Relaxed structures: amorphous SiO2/HfO2 with an oxide layer of 50% Sr and 50% Tc

Each slab has the added oxide between SiO2 below and HfO2 above. Learned potentials melted, quenched and relaxed it. DFT then relaxed only its middle, for up to 12 steps.

A slab (Hf24O114Si24Sr4Tc4), relaxed in r2SCAN:
170
Lattice="10.5 0 0 0 10.5 0 0 0 30" pbc="T T F"
O 1.223 1.496 5.033
O 0.797 4.043 5.026
O 8.543 4.627 5.002
O 10.306 6.548 5.024
O 3.434 2.932 5.317
O 5.775 4.204 5.263
O 0.224 9.252 5.362
Si 10.056 5 5.506
Si 1.808 2.898 5.642
Si 1.114 0.074 5.814
Si 7.151 4.893 5.826
O 6.842 6.506 5.858
O 2.092 7.518 5.854
Si 0.482 7.724 5.906
O 2.669 10.062 5.868
Si 4.738 3.371 6.22
O 4.549 8.046 6.164
Si 3.081 8.616 6.502
Si 5.918 7.465 6.795
O 5.706 2.26 6.99
O 10.038 4.964 7.138
O 0.391 0.531 7.183
O 1.788 3.089 7.28
O 7.397 4.171 7.273
O 6.677 8.809 7.277
O 8.363 1.619 7.368
O 4.088 4.281 7.416
O 0.072 7.45 7.482
Si 7.131 2.637 7.757
Si 9.507 0.617 7.99
O 1.87 5.605 8.142
O 5.611 6.534 8.088
O 2.691 8.867 8.067
O 8.942 9.605 8.095
Si 2.647 4.184 8.152
Si 0.286 5.98 8.162
Si 7.537 9.067 8.623
O 7.05 2.688 9.336
O 9.868 1.251 9.419
O 7.569 7.696 9.456
Si 2.659 9.498 9.545
O 6.666 10.179 9.486
O 3.957 10.477 9.516
O 10.135 5.674 9.598
Si 6.215 6.781 9.614
O 2.994 3.921 9.709
O 1.258 10.188 9.894
O 4.946 7.551 10.215
Si 5.333 0.063 10.342
Si 0.53 0.982 10.506
O 1.665 2.093 10.717
O 6.569 5.807 10.819
O 5.386 1.564 10.921
Si 6.789 2.353 10.867
O 2.81 8.547 10.868
O 9.565 3.268 10.985
Si 10.058 4.824 10.988
Si 2.23 3.548 11.084
O 1.115 4.668 11.463
Si 4.282 8.28 11.457
O 7.849 1.351 11.6
O 6.87 3.641 11.748
O 5.217 9.598 11.669
O 8.927 5.553 11.856
O 10.277 0.934 11.957
Si 7.351 5.144 12.114
Si 9.187 2.173 12.158
O 3.258 3.475 12.352
O 4.231 7.465 12.857
O 3.806 0.715 13.443
O 1.446 9.551 13.389
O 8.918 2.788 13.581
Tc 3.89 2.368 13.721
O 5.544 2.706 13.696
O 7.043 5.261 13.663
O 1.476 1.864 13.816
O 2.008 6.011 13.841
O 8.424 8.053 13.916
Sr 7.273 10.454 13.863
Tc 3.309 6.919 14.331
Tc 0.951 0.325 14.384
O 9.637 5.645 14.533
O 9.74 0.27 14.666
Hf 7.639 3.61 15.136
O 5.601 9.461 15.136
Tc 8.85 6.98 15.188
O 3.472 2.73 15.323
O 4.312 5.911 15.267
O 2.731 8.129 15.34
O 7.22 1.744 15.523
O 1.639 0.131 15.946
O 7.522 6.33 16.135
O 5.969 4.103 16.229
O 10.073 7.684 16.221
O 7.806 8.875 16.575
Si 6.174 9.095 16.558
O 8.818 3.708 16.735
Sr 9.083 1.078 17.072
Hf 5.493 5.722 17.222
Sr 5.341 2.017 17.339
O 5.325 7.834 17.264
Sr 1.933 8.728 17.682
O 6.056 10.226 17.757
Hf 8.824 8.046 18.229
O 10.161 9.585 18.2
O 3.941 5.248 18.292
O 9.374 6.192 18.397
O 7.49 2.237 18.532
Hf 8.495 4.099 18.707
O 6.789 5.291 18.703
O 3.536 10.167 18.853
O 10.3 1.398 19.349
O 10.429 4.207 19.28
Hf 5.24 9.119 19.29
O 1.792 6.98 19.392
O 7.139 8.081 19.406
O 5.159 2.053 19.922
Hf 3.341 5.848 20.129
O 4.684 7.382 20.052
O 9.783 8.08 20.131
O 2.18 2.462 20.207
Hf 0.03 6.198 20.179
Hf 10.297 10.07 20.197
Hf 3.472 1.04 20.392
Hf 7.131 1.632 20.437
Hf 6.673 6.356 20.465
Hf 0.292 2.819 20.601
O 8.544 2.984 20.69
O 8.524 5.529 20.82
O 8.435 0.027 20.85
O 5.159 5.088 20.937
O 5.256 10.221 20.915
O 1.651 10.279 20.914
O 1.591 4.984 20.978
O 3.375 1.153 22.529
O 6.88 1.154 22.53
O 10.369 1.157 22.535
O 3.384 6.408 22.535
O 6.879 6.406 22.538
O 10.378 6.409 22.543
O 3.379 3.88 22.72
O 6.878 3.879 22.729
O 10.376 3.883 22.733
O 3.375 9.128 22.729
O 6.878 9.126 22.731
O 10.374 9.128 22.735
Hf 1.629 4.999 23.019
Hf 5.129 4.997 23.017
Hf 8.626 4.998 23.025
Hf 1.625 10.245 23.018
Hf 5.127 10.242 23.012
Hf 8.624 10.246 23.019
Hf 3.377 2.41 24.111
Hf 6.875 2.406 24.116
Hf 10.375 2.41 24.119
Hf 3.377 7.659 24.122
Hf 6.876 7.659 24.125
Hf 10.376 7.662 24.129
O 1.624 1.118 24.486
O 5.127 1.114 24.481
O 8.622 1.115 24.492
O 1.63 3.559 24.541
O 5.124 3.556 24.542
O 8.624 3.557 24.549
O 1.635 6.367 24.494
O 5.128 6.364 24.495
O 8.626 6.366 24.501
O 1.626 8.81 24.549
O 5.126 8.808 24.545
O 8.624 8.809 24.553

A slab (Hf24O114Si24Sr4Tc4), relaxed in r2SCAN:
170
Lattice="10.5 0 0 0 10.5 0 0 0 31" pbc="T T F"
O 5.078 5.465 5.408
O 4.267 8.167 5.354
O 4.216 2.88 5.483
O 3.462 0.288 5.597
O 9.48 2.924 5.795
O 6.843 3.628 5.847
O 1.594 2.156 5.877
Si 5.203 6.975 6.034
O 1.657 8.867 5.993
Si 5.261 3.991 6.108
O 6.788 7.422 6.136
Si 3.259 9.254 6.105
O 10.28 0.239 6.23
Si 3.172 1.799 6.154
O 8.656 5.58 6.317
Si 0.085 1.847 6.426
Si 8.335 3.964 6.421
O 9.494 8.159 6.366
Si 0.212 9.227 6.717
Si 8.275 7.118 6.798
O 4.516 6.729 7.473
O 4.916 3.97 7.72
O 3.715 9.208 7.675
O 3.427 1.845 7.765
O 0.013 2.103 8.027
O 8.313 3.641 8.002
O 0.502 9.185 8.335
O 8.092 7.309 8.418
Si 3.869 7.798 8.473
Si 4.4 2.756 8.693
Si 9.313 2.744 8.896
O 2.362 7.375 8.901
O 5.733 1.923 9.088
O 8.36 1.513 9.384
O 10.421 6.793 9.443
Si 0.967 8.052 9.396
O 3.499 3.466 9.808
Si 8.847 6.985 9.804
O 4.664 7.892 9.871
O 9.847 3.611 10.139
Si 6.991 1.9 10.169
O 8.369 5.734 10.732
O 7.322 3.364 10.843
O 8.652 8.272 10.767
O 0.741 8.826 10.829
Si 8.687 4.196 11.121
O 3.484 5.83 11.083
Si 3.55 4.253 11.215
Si 4.335 7.239 11.35
O 6.922 0.857 11.416
O 3.437 1.07 11.793
Si 9.898 8.752 11.769
O 4.827 3.52 11.982
O 3.248 8.179 12.12
O 2.417 3.646 12.236
O 5.631 6.939 12.163
O 9.18 10.12 12.36
O 9.309 4.05 12.625
Si 7.856 0.508 12.714
Tc 3.729 2.263 12.894
O 9.996 7.628 12.894
O 0.293 1.766 13.177
Sr 7.466 7.554 13.231
O 1.778 9.962 13.339
O 8.291 1.829 13.568
Si 2.959 8.821 13.595
O 5.223 1.622 13.75
Si 9.621 2.794 13.682
O 6.883 10.086 13.674
Sr 1.026 5.999 13.763
O 4.325 9.609 14.048
Si 1.263 0.806 14.061
O 2.586 1.775 14.297
O 3.848 4.084 14.316
Si 5.494 0.129 14.478
O 2.471 7.705 14.623
O 10.068 3.503 15.056
O 8.009 6.048 15.165
O 0.585 0.439 15.473
O 10.366 7.156 15.824
O 5.754 0.369 15.99
Tc 3.759 4.515 15.969
O 4.658 5.93 16.014
O 2.041 4.845 16.302
Tc 8.859 6.683 16.507
O 4.404 3.173 16.837
Si 1.264 0.284 16.993
O 8.155 8.162 16.969
O 2.823 10.308 17.002
Hf 0.22 3.392 17.127
Sr 2.181 7.807 17.31
Sr 7.678 0.362 17.413
O 1.553 1.874 17.398
O 9.477 5.44 17.608
O 6.83 5.84 17.676
O 0.334 9.685 17.738
O 9.389 2.206 17.758
Hf 3.829 1.355 18.229
O 4.184 5.638 18.506
O 5.473 0.287 18.741
O 0.572 3.97 18.976
Tc 5.801 5.682 19.04
O 3.348 2.946 19.335
O 6.036 3.978 19.411
O 0.768 7.354 19.403
O 3.345 7.894 19.416
O 5.958 7.498 19.538
O 8.566 0.359 19.596
O 8.782 7.454 19.607
O 3.162 0.201 19.68
O 0.52 0.516 19.904
Hf 9.947 2.227 19.9
O 8.718 3.969 19.872
Hf 10.022 5.676 19.938
Hf 10.2 9.142 19.88
Hf 4.689 9.249 19.969
Hf 2.572 3.858 21.029
O 6.456 5.688 20.957
O 1.153 5.499 21.073
Hf 2.288 7.321 21.054
Hf 7.514 7.51 21.145
Hf 7.447 0.463 21.243
O 6.313 2.056 21.179
O 1.032 2.494 21.203
Hf 7.282 3.769 21.21
O 6.339 9.283 21.205
Hf 2.028 0.58 21.261
O 1.134 9.072 21.296
O 8.845 2.111 21.64
O 3.591 5.641 21.575
O 8.906 9.155 21.606
O 3.484 2.127 21.731
O 8.923 5.848 21.654
O 3.662 9.114 21.683
O 2.46 0.415 23.283
O 7.709 0.412 23.283
O 2.46 3.913 23.285
O 7.707 3.915 23.285
O 2.459 7.415 23.282
O 7.71 7.41 23.282
O 4.987 0.415 23.484
O 10.239 0.411 23.483
O 4.987 3.917 23.483
O 10.237 3.909 23.484
O 4.988 7.415 23.481
O 10.238 7.412 23.48
Hf 3.877 2.166 23.767
Hf 9.126 2.16 23.769
Hf 3.876 5.666 23.768
Hf 9.127 5.661 23.767
Hf 3.877 9.164 23.768
Hf 9.128 9.163 23.767
Hf 1.216 0.41 24.87
Hf 6.462 0.413 24.87
Hf 1.213 3.909 24.87
Hf 6.462 3.914 24.871
Hf 1.212 7.41 24.869
Hf 6.465 7.413 24.869
O 2.511 2.162 25.241
O 7.757 2.162 25.239
O 2.511 5.664 25.241
O 7.761 5.666 25.242
O 2.511 9.162 25.241
O 7.76 9.165 25.239
O 0.069 2.16 25.295
O 5.317 2.167 25.296
O 0.07 5.661 25.293
O 5.32 5.667 25.295
O 0.069 9.161 25.294
O 5.319 9.163 25.294

A slab (Hf24O114Si24Sr4Tc4), relaxed in r2SCAN:
170
Lattice="10.5 0 0 0 10.5 0 0 0 31" pbc="T T F"
O 6.141 0.869 5.382
O 4.824 8.987 5.503
O 6.362 3.542 5.609
O 5.346 5.989 5.561
O 8.602 1.873 5.669
O 3.577 0.885 6.003
Si 7.016 2.098 6.009
Si 4.957 0.007 6.11
O 0.947 1.643 6.143
O 10.083 3.88 6.132
O 1.465 5.712 6.237
O 9.335 6.486 6.193
Si 5.143 7.518 6.17
Si 9.977 2.309 6.478
Si 5.979 4.816 6.539
Si 10.425 5.354 6.689
O 6.708 7.78 6.651
Si 2.174 0.802 6.823
O 1.809 9.721 6.795
O 3.753 7.246 7.034
Si 7.979 6.825 7.069
O 7.331 5.355 7.258
Si 2.366 6.455 7.388
O 6.782 2.084 7.622
O 5.356 10.391 7.708
O 5.014 4.557 7.819
O 1.222 7.476 7.933
O 9.706 1.882 8.025
Si 1.21 9.049 8.143
O 10.347 5.186 8.304
O 2.41 1.189 8.419
O 8.545 7.534 8.389
O 10.334 9.829 8.418
Si 6.513 0.741 8.479
O 2.702 5.34 8.515
O 7.905 10.429 8.498
Si 9.359 0.531 8.859
Si 4.13 4.897 9.136
O 2.051 9.428 9.506
Si 2.364 0.485 9.882
Si 0.027 4.904 9.884
O 6.105 1.182 9.971
O 4.526 6.204 10.027
Si 8.463 7.134 9.982
O 4.158 3.623 10.103
O 6.995 6.552 10.286
O 9.347 0.913 10.408
O 10.122 3.403 10.363
O 9.327 5.831 10.47
O 3.721 0.486 10.719
O 1.373 5.277 10.664
O 1.339 1.335 10.811
O 8.861 8.341 10.969
Si 10.37 1.954 11.125
Si 5.661 6.381 11.163
Si 5.162 0.929 11.261
Si 4.448 3.773 11.708
O 5.678 4.89 11.93
O 5.04 2.322 12.128
Si 1.933 5.449 12.208
O 5.58 7.605 12.172
O 5.755 10.267 12.162
O 3.076 4.248 12.379
Sr 8.52 4.194 12.531
O 2.508 6.867 12.516
O 9.908 2.184 12.62
Si 9.082 8.394 12.615
O 9.294 6.85 13.106
Si 6.016 8.929 13.058
O 10.306 9.275 13.106
O 0.641 5.045 13.164
O 7.652 8.934 13.253
Sr 2.337 8.556 14.038
Si 10.213 5.972 14.176
O 7.267 1.657 14.332
O 5.055 8.993 14.331
Sr 9.782 0.598 14.442
O 2.015 0.741 14.384
O 3.261 3.252 14.846
O 9.097 4.993 14.79
O 0.619 6.87 15.161
O 0.544 2.826 15.334
O 6.657 7.248 15.347
Tc 2.102 2.173 15.354
O 3.726 7.126 15.632
Tc 6.958 1.499 16.006
Tc 5.219 7.755 16.183
O 5.252 1.651 16.335
O 7.681 10.499 16.503
O 7.816 2.765 16.717
Sr 7.736 5.523 16.688
O 10.342 10.438 16.828
O 5.109 9.281 16.881
O 2.5 1.69 17.008
Hf 0.841 7.025 17.215
O 9.314 7.532 17.257
O 1.906 8.658 17.343
O 1.615 5.219 17.573
O 5.57 6.731 17.624
O 5.618 4.063 17.722
Hf 8.95 9.303 17.953
Hf 1.367 10.49 18.134
Hf 4.576 2.365 18.293
O 9.141 4.692 18.67
O 3.402 0.716 19.055
O 0.389 1.42 19.08
O 6.211 1.714 19.089
O 7.365 9.113 19.142
Hf 5.245 5.306 19.206
O 3.561 6.433 19.337
O 0.56 6.74 19.302
O 10.465 9.337 19.263
O 3.752 3.826 19.465
Hf 1.914 5.111 19.512
O 7.252 6.317 19.603
Tc 8.367 4.893 20.16
O 6.64 4.069 20.36
O 0.885 3.809 20.506
O 2.251 9.01 20.741
Hf 0.332 7.977 20.832
Hf 6.938 8.096 20.769
O 4.976 9.026 20.846
Hf 3.605 0.146 20.899
Hf 7.059 1.995 20.904
Hf 0.172 2.054 20.88
O 8.768 3.313 20.924
Hf 3.625 7.494 21.02
O 8.87 8.235 21.155
O 9.222 5.877 21.298
O 5.385 6.443 21.315
O 8.76 0.983 21.366
O 1.87 6.413 21.426
O 1.851 1.036 21.48
O 5.34 1.092 21.492
O 0.108 2.317 23.087
O 3.601 2.32 23.085
O 7.109 2.317 23.084
O 0.107 7.567 23.082
O 3.601 7.569 23.082
O 7.109 7.567 23.079
O 0.112 5.039 23.278
O 3.609 5.043 23.277
O 7.111 5.041 23.272
O 0.111 10.29 23.277
O 3.609 10.294 23.276
O 7.111 10.292 23.278
Hf 1.859 0.911 23.57
Hf 5.361 0.909 23.568
Hf 8.861 0.909 23.57
Hf 1.859 6.16 23.568
Hf 5.362 6.159 23.563
Hf 8.862 6.158 23.565
Hf 0.111 3.574 24.671
Hf 3.61 3.576 24.668
Hf 7.112 3.575 24.665
Hf 0.11 8.822 24.667
Hf 3.609 8.826 24.666
Hf 7.111 8.821 24.665
O 1.859 2.284 25.041
O 5.359 2.284 25.036
O 8.861 2.281 25.04
O 1.857 7.533 25.038
O 5.36 7.533 25.031
O 8.859 7.53 25.034
O 1.862 4.726 25.098
O 5.363 4.725 25.092
O 8.859 4.724 25.094
O 1.861 9.975 25.096
O 5.36 9.973 25.095
O 8.861 9.972 25.096

A slab (Hf24O114Si24Sr4Tc4), relaxed in r2SCAN:
170
Lattice="10.5 0 0 0 10.5 0 0 0 31" pbc="T T F"
O 1.266 4.502 5.344
O 9.204 5.132 5.521
O 0.423 7.21 5.453
O 2.024 1.841 5.67
O 6.231 4.824 5.709
O 1.295 9.807 5.737
O 7.524 7.031 5.778
Si 0.225 5.643 5.909
O 9.134 9.117 5.892
O 6.347 9.361 5.859
O 3.734 3.728 6.053
Si 7.704 5.474 6.116
Si 2.143 3.384 6.173
Si 0.193 8.676 6.178
Si 7.675 8.526 6.339
O 3.873 10.435 6.261
Si 2.305 0.413 6.403
Si 4.957 4.532 6.738
Si 5.14 9.681 6.934
O 4.251 5.845 7.376
O 0.579 5.734 7.503
O 1.551 3.405 7.715
O 7.866 5.01 7.664
O 4.654 8.32 7.674
O 0.396 8.59 7.769
O 2.048 0.667 7.987
O 5.615 3.677 7.954
O 7.579 8.41 7.965
O 5.914 10.472 8.136
O 7.849 2.363 8.404
Si 7.139 3.821 8.484
Si 4.088 7.032 8.463
Si 1.022 4.642 8.627
O 2.556 7.418 8.814
Si 7.001 9.549 8.959
Si 1.189 8.236 9.117
O 8.311 10.493 9.249
Si 2.387 0.424 9.531
O 10.074 4.433 9.472
Si 7.971 1.478 9.74
O 2.074 4.967 9.832
O 4.847 6.824 9.849
O 1.427 9.676 9.914
O 7.348 4.123 10.036
O 0.24 7.46 10.141
O 3.85 10.466 10.116
O 8.24 6.372 10.189
O 6.474 1.437 10.344
O 2.087 1.838 10.292
Si 8.782 4.861 10.395
O 6.868 8.735 10.378
O 8.987 1.887 10.946
Si 7.559 7.456 11.189
Si 2.116 5.168 11.489
Si 4.649 7.073 11.457
Si 2.936 2.278 11.64
O 4.512 2.635 11.569
Si 4.049 10.169 11.737
Si 5.884 1.779 11.797
Si 0.084 7.422 11.798
O 8.951 4.333 11.925
O 3.494 5.99 11.873
O 4.072 8.561 11.895
O 0.78 5.912 12.031
O 6.202 6.918 11.991
O 2.206 3.639 12.128
O 8.92 7.732 12.082
Si 8.642 2.784 12.345
Sr 0.231 0.202 12.444
O 5.403 0.316 12.357
O 2.872 0.739 12.385
O 7.033 2.527 12.641
O 0.867 8.52 12.575
O 9.605 2.184 13.429
O 10.188 0.169 14.832
O 4.04 2.009 15.354
Tc 9.77 1.675 15.618
O 0.461 2.931 15.578
O 8.821 5.79 15.574
O 1.857 5.884 15.6
O 8.162 2.197 15.657
O 4.311 7.191 15.731
O 1.958 8.679 15.706
Tc 2.704 7.231 16.217
Tc 4.026 1.694 17.001
O 3.937 10.483 17.051
O 3.908 3.894 17.205
Tc 8.474 5.664 17.201
O 10.007 1.11 17.281
O 6.724 5.474 17.335
Sr 1.489 4.189 17.522
O 9.322 4.294 17.789
Sr 1.345 10.023 17.812
O 2.447 1.868 17.882
O 5.552 2.048 17.856
O 9.159 7.065 17.951
O 2.517 7.176 17.977
Hf 5.359 4.25 18.436
Sr 9.318 2.051 19.508
O 6.96 3.444 19.562
O 1.006 3.341 19.742
O 4.697 5.669 19.694
O 0.638 8.516 19.756
O 0.923 0.651 19.88
O 7.401 0.668 19.944
O 4.176 3.197 19.885
O 0.643 5.981 19.931
O 7.647 8.434 19.939
O 4.125 0.638 20.028
O 7.687 5.954 19.989
O 4.165 8.231 20.014
Hf 2.294 7.333 20.232
Hf 5.838 1.829 20.345
Hf 2.431 1.986 20.332
Hf 9.389 7.245 20.276
Hf 6 7.293 20.392
O 9.343 3.555 21.367
Hf 0.627 4.537 21.39
Hf 7.622 4.531 21.441
Hf 4.2 4.546 21.529
Hf 4.134 9.757 21.522
Hf 0.585 9.942 21.472
Hf 7.707 9.895 21.47
O 2.316 8.717 21.683
O 9.443 8.678 21.674
O 2.452 3.443 21.794
O 5.897 3.373 21.817
O 2.567 5.999 21.758
O 5.925 8.709 21.795
O 9.412 0.668 21.903
O 5.886 5.982 21.95
O 9.436 6.009 21.918
O 2.406 0.733 21.977
O 5.865 0.681 22.002
O 0.668 4.826 23.598
O 4.171 4.818 23.601
O 7.668 4.821 23.598
O 0.663 10.072 23.597
O 4.169 10.069 23.603
O 7.659 10.072 23.601
O 0.668 2.096 23.799
O 4.168 2.093 23.806
O 7.666 2.097 23.802
O 0.666 7.348 23.783
O 4.165 7.342 23.791
O 7.663 7.346 23.788
Hf 2.416 0.982 24.093
Hf 5.917 0.979 24.094
Hf 9.415 0.982 24.087
Hf 2.414 6.229 24.081
Hf 5.915 6.227 24.081
Hf 9.414 6.231 24.076
Hf 0.668 3.568 25.183
Hf 4.17 3.564 25.188
Hf 7.67 3.567 25.186
Hf 0.664 8.812 25.177
Hf 4.166 8.81 25.181
Hf 7.664 8.811 25.18
O 9.417 4.857 25.549
O 2.417 2.416 25.62
O 5.919 2.414 25.622
O 9.419 2.416 25.614
O 2.415 4.855 25.553
O 5.92 4.855 25.556
O 2.412 7.66 25.607
O 5.915 7.658 25.608
O 9.416 7.661 25.603
O 2.411 10.1 25.555
O 5.913 10.099 25.561
O 9.411 10.101 25.552

A slab (Hf24O114Si24Sr4Tc4), relaxed in r2SCAN:
170
Lattice="10.5 0 0 0 10.5 0 0 0 31" pbc="T T F"
O 4.432 2.27 5.346
O 1.666 3.479 5.463
O 6.175 0.134 5.631
O 9.395 3.806 5.69
O 7.003 2.709 5.764
O 8.606 9.774 6.015
Si 5.783 1.675 6.073
Si 3.135 2.977 6.079
O 7.207 5.324 6.306
O 6.801 7.912 6.288
O 0.163 8.031 6.338
Si 0.353 3.848 6.414
Si 7.929 3.869 6.417
Si 7.053 9.508 6.457
O 0.58 0.2 6.571
O 3.737 4.37 6.644
O 2.503 6.864 6.791
Si 10.016 9.482 6.754
O 0.433 5.36 7.031
O 2.725 1.775 7.084
Si 6.63 6.561 7.193
Si 0.928 6.899 7.244
Si 3.577 5.791 7.39
O 5.041 6.431 7.481
Si 1.262 1.297 7.574
O 0.365 2.667 7.561
O 5.627 1.62 7.707
O 8.175 3.65 8.003
O 6.676 9.743 8.03
O 9.646 9.429 8.322
O 7.392 6.573 8.637
Si 6.426 0.661 8.765
O 2.892 5.455 8.821
O 0.65 7.372 8.799
O 1.536 0.612 9.003
O 7.923 1.244 9.028
Si 8.082 2.85 9.391
O 3.653 2.734 9.49
Si 10.256 8.525 9.529
O 3.131 8.931 9.562
Si 3.357 4.278 9.917
Si 2.116 10.022 10.039
O 5.42 0.608 10.054
Si 7.663 7.015 10.211
O 6.752 3.199 10.278
O 9.318 3.322 10.321
O 9.016 7.912 10.336
Si 4.119 1.538 10.545
O 0.682 9.379 10.53
O 4.75 4.81 10.656
O 8.055 5.594 10.948
Sr 4.099 7.359 10.93
O 6.469 7.775 10.935
O 2.937 0.583 11.056
O 2.264 4.26 11.059
Si 5.709 3.683 11.415
Si 9.164 4.526 11.423
O 0.053 5.276 11.711
O 4.77 2.393 11.774
Si 1.43 4.718 12.351
Sr 6.329 9.86 12.589
O 8.769 3.828 12.832
O 6.283 4.217 12.803
O 1.617 8.557 12.787
O 4.262 8.834 12.831
O 2.174 6.008 13.034
O 1.286 3.52 13.386
O 8.133 0.886 13.556
Si 2.927 9.149 13.618
Si 7.538 4.134 13.845
Si 1.524 7.286 13.834
O 2.747 0.179 14.125
O 5.405 0.683 14.424
O 0.116 6.936 14.479
O 7.795 5.477 14.694
O 4.963 4.767 14.879
O 2.59 8.033 14.863
Si 3.96 0.954 14.966
O 7.528 2.918 14.953
Tc 8.387 1.25 15.215
O 3.39 2.432 15.246
O 10.114 1.494 15.261
Hf 1.346 3.034 15.31
Hf 9.486 5.878 15.685
O 8.092 10.056 15.738
O 10.364 4.205 15.842
O 5.199 8.476 15.752
O 2.487 4.616 16.011
O 3.668 0.067 16.412
Tc 4.255 4.441 16.351
O 7.938 1.599 17.051
O 5.355 3.242 17.148
O 1.511 2.082 17.19
O 4.577 5.828 17.232
Tc 4.862 9.314 17.151
O 5.887 0.283 17.411
O 9.538 6.712 17.406
Sr 1.387 10.153 17.473
O 9.698 9.268 17.834
Hf 7.908 10.033 17.896
O 6.339 8.535 18.127
O 3.55 8.669 18.152
O 3.118 3.755 18.4
O 0.299 3.881 18.631
Hf 6.305 2.259 18.695
Tc 1.659 2.932 18.862
Hf 9.775 7.559 19.167
O 7.694 0.892 19.412
O 1.361 1.182 19.493
O 1 6.373 19.547
O 4.765 1.483 19.614
O 8.045 6.334 19.59
O 4.525 6.855 19.747
O 0.87 8.892 19.866
O 8.274 8.864 19.939
O 6.717 3.741 19.989
Hf 6.39 7.531 20.061
Hf 2.666 7.562 20.071
O 1.976 3.529 20.615
Sr 4.399 4.508 20.918
O 6.002 9.247 21.011
O 3.072 9.269 21.003
O 9.675 3.898 21.085
Hf 8.041 4.971 21.087
Hf 1.198 10.483 21.133
Hf 4.544 0.232 21.19
Hf 0.734 5.122 21.197
Hf 7.876 10.439 21.195
O 9.78 0.598 21.57
O 6.395 6.247 21.642
O 2.571 6.307 21.625
O 9.715 6.442 21.63
O 2.777 1.157 21.731
O 6.324 1.167 21.749
O 1.007 5.117 23.31
O 4.506 5.12 23.308
O 8.015 5.119 23.309
O 1.008 10.368 23.309
O 4.509 10.371 23.308
O 8.015 10.367 23.309
O 1.007 2.396 23.505
O 4.504 2.399 23.502
O 8.005 2.396 23.507
O 1.004 7.646 23.508
O 4.503 7.647 23.505
O 8.001 7.645 23.507
Hf 2.755 1.284 23.792
Hf 6.254 1.286 23.793
Hf 9.756 1.283 23.792
Hf 2.753 6.535 23.794
Hf 6.252 6.534 23.795
Hf 9.753 6.533 23.795
Hf 1.007 3.869 24.894
Hf 4.505 3.87 24.892
Hf 8.008 3.869 24.893
Hf 1.005 9.12 24.894
Hf 4.504 9.12 24.894
Hf 8.005 9.119 24.894
O 2.757 2.724 25.318
O 6.253 2.724 25.318
O 9.756 2.723 25.316
O 2.754 5.165 25.267
O 6.256 5.163 25.264
O 9.757 5.164 25.269
O 2.755 7.975 25.319
O 6.25 7.973 25.322
O 9.752 7.973 25.319
O 2.754 10.415 25.265
O 6.256 10.414 25.263
O 9.757 10.413 25.267
